Relaxed structures from a DFT study of C on Ga's site at the As core of the 30° Shockley partial in GaAs (F-43m)

They can include metastable forms and reference structures, such as a clean host or a free molecule. Learned potentials proposed many of the starting structures, and made any amorphous part.

The defect in the dipole's cell (As288CGa287, charge +1), relaxed in r2SCAN:
576
Lattice="21.4436 -19.6645 0.9696 20.3312 19.6645 -0.8532 0 0 16.0337" pbc="T T T"
As 12.497 9.403 -0.361
Ga 28.812 10.269 -0.294
As 17.194 6.122 -0.184
As 24.177 6.148 -0.154
Ga 19.517 6.937 -0.152
Ga 26.489 6.973 -0.208
As 19.494 9.392 -0.165
As 26.485 9.45 -0.213
Ga 14.832 10.214 -0.234
Ga 21.811 10.206 -0.159
As 14.861 12.676 -0.207
Ga 24.136 13.477 -0.151
As 21.924 2.862 -0.073
Ga 17.254 3.668 -0.118
Ga 24.232 3.686 -0.1
As 21.824 12.661 -0.124
Ga 17.194 13.489 -0.133
As 24.134 15.929 -0.075
Ga 22.034 0.407 0.044
As 17.252 15.946 -0.047
Ga 19.581 16.78 -0.019
As 12.95 -0.522 0.145
Ga 15.201 0.38 0.053
Ga 26.861 -2.862 0.235
Ga 12.97 -3.004 0.287
As 31.643 -3.587 0.394
C 10.715 -6.233 0.483
Ga 31.624 -6.07 0.494
As 10.724 -4.177 0.479
As 8.715 -6.9 0.571
Ga 6.091 -2.903 0.724
Ga 33.999 -2.806 0.86
As 6.148 -0.437 0.861
Ga 3.907 0.444 0.968
As 41.223 -0.421 1.1
Ga 38.932 0.415 1.161
As 4.225 2.882 1.203
As 34.162 -0.363 1.279
Ga 6.594 3.661 1.265
As 6.642 6.124 1.368
Ga 34.486 3.751 1.507
As 34.523 6.197 1.538
Ga 8.983 6.922 1.556
Ga 11.33 10.25 1.617
As 11.424 2.781 1.682
As 32.189 2.995 1.674
As 13.689 6.119 1.72
Ga 29.907 6.979 1.669
As 29.886 9.424 1.699
As 9.618 -0.726 1.761
Ga 13.74 3.66 1.798
Ga 27.679 3.675 1.846
As 27.621 6.135 1.788
Ga 16.018 6.94 1.804
Ga 23.002 6.941 1.849
As 16.005 9.398 1.783
As 22.978 9.395 1.837
Ga 18.33 10.213 1.836
Ga 25.289 10.208 1.797
As 25.337 12.657 1.802
As 18.436 2.859 1.91
As 25.383 2.855 1.908
Ga 20.751 3.674 1.918
As 20.688 6.127 1.859
As 18.35 12.67 1.873
Ga 20.671 13.488 1.89
As 23.22 -0.42 2.046
As 30.042 -0.411 1.953
Ga 25.521 0.401 2.007
As 20.71 15.944 1.977
Ga 23.022 16.777 1.959
As 16.278 -0.412 2.115
Ga 11.769 0.366 2.075
Ga 18.58 0.412 2.068
As 18.728 -16.785 2.209
Ga 21.04 -15.956 2.175
As 11.7 -6.887 2.206
As 21.042 -3.684 2.189
Ga 16.416 -2.858 2.213
Ga 23.357 -2.872 2.19
As 21.103 -13.5 2.252
Ga 16.496 -12.668 2.311
Ga 23.424 -12.685 2.261
As 16.498 -10.216 2.337
As 23.446 -10.228 2.289
Ga 18.809 -9.404 2.289
Ga 25.773 -9.419 2.332
As 18.779 -6.951 2.274
As 25.764 -6.961 2.306
Ga 14.095 -6.133 2.28
Ga 21.096 -6.137 2.258
As 14.116 -3.694 2.313
As 28.051 -3.682 2.283
Ga 30.373 -2.824 2.32
Ga 11.829 -9.393 2.389
Ga 28.091 -6.139 2.377
Ga 9.55 -3.112 2.415
Ga 32.169 0.654 2.376
As 30.45 -10.265 2.483
As 32.795 -6.937 2.534
Ga 7.327 -6.181 2.596
As 7.233 -3.755 2.681
Ga 7.517 0.366 2.749
Ga 35.138 -6.15 2.756
As 35.191 -3.691 2.842
Ga 37.546 -2.886 2.937
As 2.834 -0.424 2.974
Ga 0.547 0.423 3.036
As 37.788 -0.431 3.147
Ga 35.504 0.371 3.245
As 7.811 2.792 3.255
As 35.613 2.864 3.462
Ga 33.357 7.037 3.536
Ga 10.175 3.575 3.608
As 10.167 6.061 3.592
As 12.498 9.402 3.648
Ga 31.083 3.847 3.688
As 31.047 6.265 3.679
Ga 12.496 6.927 3.698
Ga 28.731 10.216 3.723
As 14.93 2.855 3.847
As 28.841 2.862 3.838
As 17.195 6.127 3.825
Ga 26.464 6.943 3.8
As 19.5 9.397 3.84
As 26.431 9.395 3.795
Ga 14.831 10.219 3.775
Ga 21.819 10.213 3.845
As 14.853 12.683 3.804
Ga 24.172 13.489 3.837
As 21.918 2.852 3.932
Ga 17.258 3.674 3.894
Ga 24.22 3.668 3.907
As 24.16 6.123 3.852
Ga 19.519 6.941 3.856
As 21.849 12.67 3.871
Ga 17.185 13.491 3.88
As 24.179 15.946 3.929
Ga 22.062 0.401 4.041
Ga 28.913 0.378 3.977
As 17.234 15.948 3.974
Ga 19.56 16.778 3.994
As 19.765 -0.418 4.062
As 26.627 -0.424 4.055
Ga 15.062 0.414 4.091
As 22.183 -16.78 4.173
Ga 17.575 -15.959 4.231
Ga 24.513 -15.953 4.183
As 17.568 -3.686 4.215
As 24.529 -3.694 4.218
Ga 19.876 -2.869 4.183
As 12.737 -0.434 4.205
As 17.633 -13.499 4.3
As 24.582 -13.499 4.268
Ga 19.945 -12.681 4.264
Ga 26.918 -12.694 4.329
As 19.958 -10.223 4.293
As 26.95 -10.231 4.35
Ga 15.331 -9.4 4.339
Ga 22.277 -9.411 4.289
As 15.248 -6.954 4.299
As 22.256 -6.956 4.271
Ga 17.58 -6.136 4.254
Ga 24.581 -6.148 4.295
Ga 12.942 -2.876 4.309
Ga 26.848 -2.869 4.252
As 13.011 -10.167 4.393
As 29.297 -6.938 4.408
Ga 10.64 -6.121 4.418
As 31.66 -3.585 4.399
Ga 29.285 -9.412 4.459
Ga 31.63 -6.069 4.5
As 10.641 -3.66 4.514
As 8.383 -7.001 4.611
Ga 6.157 -2.897 4.741
As 6.415 -0.441 4.823
Ga 34.04 -2.843 4.854
Ga 4.086 0.418 4.937
Ga 32.255 0.651 4.859
As 41.151 -0.421 5.129
Ga 38.862 0.421 5.204
As 4.251 2.872 5.2
As 34.379 -0.427 5.276
Ga 6.603 3.664 5.254
As 6.651 6.127 5.361
Ga 34.499 3.779 5.476
As 34.513 6.232 5.528
As 32.226 2.979 5.637
Ga 8.99 6.924 5.556
Ga 11.332 10.254 5.624
As 11.39 2.787 5.717
As 13.682 6.115 5.734
Ga 29.897 7.002 5.709
As 29.887 9.44 5.714
Ga 13.729 3.654 5.817
Ga 27.669 3.677 5.826
As 27.614 6.135 5.797
Ga 16.015 6.939 5.813
As 16.005 9.397 5.788
As 22.963 9.385 5.848
Ga 18.333 10.21 5.842
Ga 25.269 10.193 5.812
As 25.261 12.644 5.848
As 30.243 -0.352 5.946
As 18.441 2.858 5.916
As 25.374 2.852 5.917
Ga 20.753 3.671 5.926
As 20.684 6.123 5.867
Ga 22.995 6.932 5.856
As 18.358 12.667 5.873
Ga 20.681 13.488 5.887
Ga 18.598 0.411 6.041
Ga 25.482 0.397 6.046
As 20.718 15.944 5.973
Ga 23.029 16.782 5.953
As 16.305 -0.417 6.062
As 23.191 -0.426 6.074
As 18.712 -16.78 6.223
Ga 21.028 -15.952 6.187
As 21.032 -3.688 6.203
Ga 16.41 -2.866 6.211
Ga 23.348 -2.877 6.202
As 21.095 -13.496 6.263
Ga 16.491 -12.654 6.314
Ga 23.417 -12.676 6.271
As 16.483 -10.203 6.341
As 23.444 -10.22 6.298
Ga 18.795 -9.397 6.297
Ga 25.774 -9.412 6.341
As 25.769 -6.952 6.315
As 18.746 -6.946 6.271
Ga 14.143 -6.156 6.341
Ga 21.072 -6.14 6.26
As 14.118 -3.705 6.288
As 28.074 -3.663 6.287
Ga 30.401 -2.786 6.318
Ga 11.628 0.39 6.276
Ga 11.865 -9.429 6.436
As 11.849 -6.991 6.392
Ga 28.101 -6.125 6.384
As 30.454 -10.264 6.488
As 32.794 -6.935 6.546
Ga 7.223 -6.211 6.64
Ga 9.514 -3.003 6.637
As 7.223 -3.775 6.722
Ga 35.136 -6.147 6.776
As 35.176 -3.687 6.878
As 2.871 -0.416 6.914
Ga 37.524 -2.871 6.958
Ga 0.579 0.423 6.992
Ga 7.351 0.437 6.951
As 37.7 -0.408 7.203
As 9.518 -0.611 7.256
Ga 35.404 0.464 7.333
As 7.761 2.853 7.289
As 35.587 2.931 7.479
Ga 10.151 3.606 7.632
As 10.159 6.083 7.606
Ga 33.361 7.011 7.568
Ga 31.082 3.728 7.673
As 31.066 6.182 7.676
Ga 12.494 6.936 7.709
As 12.5 9.408 7.656
Ga 28.717 10.218 7.728
As 28.812 2.882 7.837
As 17.2 6.135 7.833
Ga 26.455 6.93 7.809
As 26.425 9.383 7.805
Ga 14.837 10.218 7.783
As 14.869 12.678 7.81
Ga 28.999 0.436 7.911
As 21.913 2.849 7.944
As 14.952 2.856 7.854
Ga 17.266 3.685 7.899
Ga 24.218 3.666 7.917
As 24.15 6.119 7.863
Ga 19.52 6.943 7.865
As 19.493 9.396 7.852
Ga 21.809 10.207 7.857
As 21.811 12.661 7.893
Ga 17.204 13.491 7.884
Ga 24.115 13.48 7.866
As 24.136 15.932 7.942
As 26.698 -0.414 8.032
As 17.253 15.948 7.969
Ga 19.582 16.78 7.998
As 19.724 -0.416 8.081
Ga 15.219 0.421 8.07
Ga 22.027 0.397 8.061
As 22.191 -16.781 8.171
Ga 24.52 -15.954 8.18
Ga 17.571 -15.947 8.247
As 17.556 -3.683 8.227
As 24.536 -3.689 8.224
Ga 19.863 -2.866 8.194
As 12.973 -0.451 8.16
As 17.623 -13.487 8.31
As 24.586 -13.5 8.266
Ga 19.938 -12.674 8.274
Ga 26.923 -12.7 8.33
As 19.951 -10.217 8.3
Ga 22.272 -9.407 8.298
As 22.244 -6.953 8.276
Ga 17.6 -6.136 8.29
Ga 24.576 -6.144 8.3
Ga 12.989 -2.907 8.305
Ga 26.859 -2.863 8.252
As 13.014 -10.2 8.449
As 26.951 -10.236 8.355
Ga 15.326 -9.403 8.361
As 15.289 -6.953 8.354
As 29.295 -6.94 8.416
As 31.644 -3.586 8.41
Ga 29.285 -9.415 8.465
Ga 10.722 -6.296 8.491
Ga 31.625 -6.069 8.51
As 10.761 -3.89 8.496
As 8.394 -7.013 8.609
Ga 6.094 -2.895 8.739
Ga 34 -2.804 8.875
As 6.139 -0.425 8.878
Ga 3.9 0.445 8.985
As 41.224 -0.421 9.117
Ga 38.933 0.417 9.176
As 4.219 2.886 9.219
As 34.162 -0.36 9.293
Ga 6.579 3.688 9.282
As 6.638 6.143 9.385
Ga 34.479 3.774 9.529
As 34.506 6.227 9.569
Ga 8.984 6.927 9.575
Ga 11.332 10.253 9.634
As 11.431 2.811 9.702
As 32.187 2.999 9.69
As 13.694 6.133 9.739
Ga 29.902 6.991 9.685
As 29.889 9.432 9.706
As 9.585 -0.618 9.782
Ga 13.748 3.678 9.816
As 27.619 6.13 9.804
Ga 16.023 6.949 9.823
As 16.008 9.405 9.802
Ga 25.271 10.198 9.817
As 25.268 12.65 9.85
As 18.435 2.858 9.927
As 25.381 2.851 9.925
Ga 20.748 3.671 9.936
Ga 27.678 3.672 9.865
As 20.682 6.123 9.878
Ga 22.994 6.934 9.868
As 22.964 9.388 9.858
Ga 18.335 10.216 9.856
As 18.358 12.673 9.896
Ga 20.681 13.489 9.919
As 30.043 -0.409 9.97
Ga 25.519 0.398 10.024
As 20.711 15.945 9.995
Ga 23.023 16.775 9.975
As 16.28 -0.413 10.129
As 23.218 -0.424 10.064
Ga 11.768 0.401 10.091
Ga 18.579 0.411 10.085
As 18.726 -16.782 10.222
Ga 21.039 -15.954 10.19
As 21.037 -3.687 10.206
Ga 16.409 -2.862 10.232
Ga 23.353 -2.875 10.208
As 21.1 -13.498 10.265
Ga 16.485 -12.657 10.333
Ga 23.422 -12.683 10.276
As 23.443 -10.227 10.303
Ga 18.796 -9.399 10.311
Ga 25.772 -9.42 10.347
As 25.761 -6.962 10.319
As 18.752 -6.947 10.303
Ga 21.077 -6.139 10.279
As 14.116 -3.702 10.322
As 28.051 -3.682 10.299
Ga 30.373 -2.823 10.336
As 16.482 -10.205 10.36
Ga 14.139 -6.154 10.38
Ga 28.09 -6.139 10.392
Ga 9.548 -3.004 10.419
Ga 32.17 0.656 10.391
As 30.452 -10.261 10.501
Ga 11.865 -9.425 10.494
As 11.845 -6.984 10.563
As 32.798 -6.935 10.551
Ga 7.23 -6.198 10.616
As 7.249 -3.757 10.683
Ga 35.142 -6.148 10.772
Ga 7.495 0.417 10.762
As 35.192 -3.689 10.858
Ga 37.547 -2.886 10.954
As 2.835 -0.425 10.995
Ga 0.548 0.422 11.054
As 37.79 -0.431 11.163
Ga 35.506 0.372 11.258
As 7.797 2.826 11.274
As 35.613 2.864 11.472
Ga 10.171 3.58 11.629
As 10.167 6.066 11.613
Ga 33.357 7.038 11.604
Ga 31.083 3.846 11.705
As 31.046 6.264 11.694
Ga 12.495 6.929 11.718
As 12.498 9.403 11.667
Ga 28.73 10.213 11.724
As 17.196 6.127 11.844
Ga 26.464 6.942 11.812
As 26.431 9.395 11.81
Ga 14.831 10.221 11.793
As 14.853 12.684 11.822
As 14.93 2.855 11.864
As 28.841 2.862 11.857
Ga 17.258 3.674 11.912
Ga 24.22 3.667 11.923
As 24.159 6.122 11.869
Ga 19.519 6.942 11.876
As 19.501 9.397 11.862
Ga 21.82 10.214 11.87
As 21.855 12.67 11.914
Ga 17.186 13.49 11.899
Ga 24.179 13.489 11.894
As 24.182 15.947 11.948
Ga 28.913 0.378 11.995
As 21.917 2.852 11.95
As 17.235 15.947 11.991
Ga 19.562 16.778 12.013
As 19.765 -0.419 12.081
As 26.627 -0.424 12.073
Ga 15.063 0.413 12.101
Ga 22.062 0.401 12.058
As 22.182 -16.78 12.188
Ga 17.576 -15.959 12.246
Ga 24.511 -15.951 12.2
As 17.572 -3.689 12.233
As 24.529 -3.695 12.235
Ga 19.878 -2.87 12.201
As 12.738 -0.436 12.211
As 17.634 -13.499 12.313
As 24.582 -13.498 12.284
Ga 19.946 -12.681 12.279
As 19.959 -10.224 12.306
Ga 22.278 -9.411 12.305
As 22.258 -6.957 12.284
Ga 17.587 -6.138 12.318
Ga 24.583 -6.149 12.309
Ga 12.944 -2.879 12.308
Ga 26.849 -2.869 12.268
Ga 26.917 -12.692 12.351
As 26.95 -10.229 12.368
Ga 15.33 -9.398 12.38
As 15.256 -6.953 12.403
As 29.297 -6.937 12.423
As 31.66 -3.585 12.415
As 13.012 -10.166 12.505
Ga 29.285 -9.41 12.476
Ga 31.631 -6.069 12.516
As 10.639 -3.657 12.511
As 8.378 -7.002 12.603
Ga 10.637 -6.117 12.585
Ga 6.16 -2.896 12.724
As 6.42 -0.442 12.832
Ga 34.041 -2.844 12.869
Ga 32.255 0.648 12.875
Ga 4.091 0.418 12.959
As 41.153 -0.422 13.147
Ga 38.864 0.418 13.22
As 4.25 2.872 13.218
As 34.38 -0.428 13.289
Ga 6.602 3.661 13.283
As 6.65 6.125 13.386
Ga 34.508 3.756 13.497
As 34.532 6.2 13.558
Ga 8.988 6.924 13.576
Ga 11.33 10.253 13.642
As 11.383 2.761 13.736
As 32.227 2.975 13.653
Ga 29.9 6.985 13.724
As 29.881 9.426 13.719
Ga 13.72 3.638 13.835
Ga 27.669 3.679 13.844
As 13.678 6.103 13.752
As 27.615 6.139 13.813
Ga 16.01 6.932 13.831
As 16.002 9.392 13.807
Ga 25.287 10.202 13.831
As 18.441 2.858 13.933
As 25.375 2.855 13.934
Ga 20.754 3.674 13.944
As 20.69 6.126 13.886
Ga 23.003 6.939 13.875
As 22.977 9.393 13.869
Ga 18.33 10.208 13.861
As 25.337 12.648 13.898
As 18.354 12.665 13.895
Ga 20.676 13.487 13.914
As 30.243 -0.353 13.963
As 20.719 15.944 13.992
Ga 23.031 16.784 13.969
As 16.304 -0.421 14.075
As 23.193 -0.424 14.091
Ga 18.598 0.411 14.058
Ga 25.483 0.4 14.063
As 18.714 -16.783 14.237
Ga 21.03 -15.954 14.204
As 21.039 -3.686 14.22
Ga 16.422 -2.867 14.227
Ga 23.352 -2.874 14.22
As 21.098 -13.498 14.277
Ga 16.503 -12.665 14.335
Ga 23.419 -12.677 14.288
As 23.447 -10.222 14.313
Ga 18.81 -9.404 14.319
As 18.781 -6.952 14.301
As 25.772 -6.952 14.33
Ga 21.096 -6.138 14.283
As 14.121 -3.703 14.295
As 28.075 -3.663 14.304
Ga 30.402 -2.787 14.334
Ga 11.627 0.354 14.289
As 16.5 -10.214 14.362
Ga 25.777 -9.412 14.36
Ga 14.096 -6.137 14.44
Ga 28.103 -6.125 14.4
As 30.452 -10.264 14.507
Ga 11.827 -9.391 14.542
As 32.792 -6.935 14.562
Ga 9.517 -3.108 14.641
Ga 7.322 -6.196 14.657
As 7.204 -3.773 14.725
As 11.693 -6.89 14.75
Ga 35.133 -6.147 14.793
As 35.176 -3.687 14.895
As 2.874 -0.416 14.934
Ga 37.525 -2.875 14.975
Ga 0.581 0.423 15.01
Ga 7.381 0.384 14.965
As 37.704 -0.414 15.219
As 9.545 -0.715 15.277
As 7.774 2.814 15.302
Ga 35.408 0.449 15.35
As 35.596 2.91 15.496
Ga 10.152 3.593 15.649
As 10.157 6.073 15.622
Ga 33.37 6.978 15.583
Ga 31.085 3.72 15.69
As 31.068 6.175 15.692
Ga 12.491 6.929 15.725
Ga 29 0.435 15.928
As 14.936 2.825 15.87
As 28.812 2.881 15.854
As 26.699 -0.413 16.048
As 19.729 -0.41 16.098
As 22.192 -16.782 16.189
Ga 24.522 -15.956 16.199
As 17.564 -3.68 16.244
As 24.54 -3.687 16.241
Ga 19.873 -2.86 16.21
Ga 17.577 -15.957 16.263
As 17.636 -13.498 16.327
As 24.586 -13.502 16.285
Ga 19.948 -12.681 16.292
As 19.965 -10.225 16.317
Ga 22.283 -9.409 16.316
As 22.264 -6.954 16.295
Ga 17.631 -6.131 16.304
Ga 24.589 -6.142 16.318
Ga 26.924 -12.704 16.353
As 26.952 -10.238 16.375
Ga 15.344 -9.415 16.377
As 15.323 -6.961 16.37
As 29.294 -6.941 16.434
As 13.037 -10.232 16.465
Ga 29.284 -9.415 16.484
